Relaxed crystal structures

CaNi12B6 (R-3m), relaxed in PBE:
{"group": "R-3m", "cell": {"a": 9.538, "c": 7.396}, "sites": [["Ca", "3a", 0, 0, 0], ["Ni", "18g", 0.3693, 0, 0.5], ["Ni", "18h", 0.0897, 0.9103, 0.3666], ["B", "18h", 0.1432, 0.8568, 0.6211]]}

Ta2WNi2B (Cmcm), relaxed in PBE:
{"group": "Cmcm", "cell": {"a": 3.233, "b": 31.133, "c": 3.131}, "sites": [["Ta", "4c", 0, 0.0421, 0.25], ["Ta", "4c", 0, 0.3298, 0.25], ["W", "4c", 0, 0.2251, 0.25], ["Ni", "4c", 0, 0.4128, 0.25], ["Ni", "4c", 0, 0.1286, 0.25], ["B", "4c", 0, 0.4851, 0.25]]}

Ta4Ni4OsB2 (Cmmm), relaxed in PBE:
{"group": "Cmmm", "cell": {"a": 3.103, "b": 27.544, "c": 3.257}, "sites": [["Os", "2a", 0, 0, 0], ["Ta", "4i", 0, 0.2027, 0], ["Ta", "4j", 0, 0.4407, 0.5], ["Ni", "4i", 0, 0.1052, 0], ["Ni", "4j", 0, 0.3491, 0.5], ["B", "4j", 0, 0.2668, 0.5]]}

Ta7Ni6Os3B2 (Amm2), relaxed in PBE:
{"group": "Amm2", "cell": {"a": 3.108, "b": 3.264, "c": 48.052}, "sites": [["Ta", "2a", 0, 0, 0.0272], ["Ta", "2a", 0, 0, 0.2575], ["Ta", "2a", 0, 0, 0.3241], ["Ta", "2a", 0, 0, 0.391], ["Ta", "2b", 0.5, 0, 0.6093], ["Ta", "2b", 0.5, 0, 0.677], ["Ta", "2b", 0.5, 0, 0.973], ["Ni", "2a", 0, 0, 0.083], ["Ni", "2a", 0, 0, 0.204], ["Ni", "2a", 0, 0, 0.4433], ["Ni", "2b", 0.5, 0, 0.5569], ["Ni", "2b", 0.5, 0, 0.7305], ["Ni", "2b", 0.5, 0, 0.9173], ["Os", "2a", 0, 0, 0.1432], ["Os", "2b", 0.5, 0, 0.791], ["Os", "2b", 0.5, 0, 0.8574], ["B", "2a", 0, 0, 0.4905], ["B", "2b", 0.5, 0, 0.5098]]}

Ta2Ni2Os (I4/mmm), relaxed in PBE:
{"group": "I4/mmm", "cell": {"a": 3.171, "c": 14.311}, "sites": [["Os", "2a", 0, 0, 0], ["Ta", "4e", 0, 0, 0.3856], ["Ni", "4e", 0, 0, 0.2053]]}

Ta3Ni3OsB (Cmcm), relaxed in PBE:
{"group": "Cmcm", "cell": {"a": 3.234, "b": 41.846, "c": 3.12}, "sites": [["Ta", "4c", 0, 0.0312, 0.25], ["Ta", "4c", 0, 0.3744, 0.25], ["Ta", "4c", 0, 0.2963, 0.25], ["Ni", "4c", 0, 0.4347, 0.25], ["Ni", "4c", 0, 0.0954, 0.25], ["Ni", "4c", 0, 0.2348, 0.25], ["Os", "4c", 0, 0.1647, 0.25], ["B", "4c", 0, 0.4889, 0.25]]}

Ta7Re3Ni6B2 (Amm2), relaxed in PBE:
{"group": "Amm2", "cell": {"a": 3.157, "b": 3.215, "c": 48.338}, "sites": [["Ta", "2a", 0, 0, 0.027], ["Ta", "2a", 0, 0, 0.2575], ["Ta", "2a", 0, 0, 0.3239], ["Ta", "2a", 0, 0, 0.3902], ["Ta", "2b", 0.5, 0, 0.6094], ["Ta", "2b", 0.5, 0, 0.676], ["Ta", "2b", 0.5, 0, 0.9728], ["Ni", "2a", 0, 0, 0.0824], ["Ni", "2a", 0, 0, 0.203], ["Ni", "2a", 0, 0, 0.4438], ["Ni", "2b", 0.5, 0, 0.5561], ["Ni", "2b", 0.5, 0, 0.7303], ["Ni", "2b", 0.5, 0, 0.9174], ["Re", "2a", 0, 0, 0.1427], ["Re", "2b", 0.5, 0, 0.7905], ["Re", "2b", 0.5, 0, 0.8573], ["B", "2a", 0, 0, 0.4903], ["B", "2b", 0.5, 0, 0.5095]]}
